Relaxed surfaces of Sb2TiZnO6 (R3)

Miller indices refer to the conventional cell with roughly a = 5.1 Å, c = 19.3 Å. A slab's termination, or an adsorbate's site, needn't be the most stable one. Unless it was free, the lattice is the bulk crystal's, which may come from another functional.

A (0001) slab (12 O, 4 Sb, 2 Ti and 2 Zn atoms), relaxed in r2SCAN+rVV10 with the first 8 atoms held:
20
Lattice="5.0812 0 0 -2.5406 4.4005 0 0 0 25.5672" pbc="T T F"
O 1.716 0.083 10.531
O 4.152 1.445 10.531
O 1.754 2.873 10.531
Sb 0 0 11.493
Sb 0 2.934 14.074
O 0.79 1.408 15.033
O -1.716 3.013 15.033
O 0.927 4.38 15.033
Sb 0 0 7.351
O 3.37 0.079 8.311
O 0.924 1.442 8.311
O 3.328 2.879 8.311
Ti 2.541 1.467 9.417
Zn 0 2.934 9.424
Ti 0 0 16.145
Zn 2.541 1.467 16.144
O -0.786 1.412 17.254
O 1.711 3.014 17.254
O -0.925 4.375 17.254
Sb 0 2.934 18.214

A (0001) slab (18 O, 6 Sb, 3 Ti and 3 Zn atoms), relaxed in r2SCAN+rVV10 with the first 10 atoms held:
30
Lattice="5.0812 0 0 -2.5406 4.4005 0 0 0 32.2911" pbc="T T F"
Sb 0 2.934 14.074
O 0.79 1.408 15.033
O -1.716 3.013 15.033
O 0.927 4.38 15.033
Ti 0 0 16.145
Zn 2.541 1.467 16.146
O -0.786 1.406 17.255
O 1.716 3.016 17.255
O -0.93 4.378 17.255
Sb 0 2.934 18.217
Sb 0 0 7.343
O 3.37 0.079 8.304
O 0.924 1.442 8.304
O 3.328 2.879 8.304
Ti 2.541 1.467 9.411
Zn 0 2.934 9.417
O 1.715 0.082 10.524
O 4.153 1.444 10.524
O 1.754 2.875 10.524
Sb 0 0 11.482
Sb 2.541 1.467 20.807
O 0.826 1.546 21.766
O -1.615 2.912 21.766
O 0.788 4.343 21.766
Zn 0 0 22.875
Ti 0 2.934 22.877
O -0.829 1.547 23.986
O 1.615 2.909 23.986
O -0.786 4.345 23.986
Sb 2.541 1.467 24.946
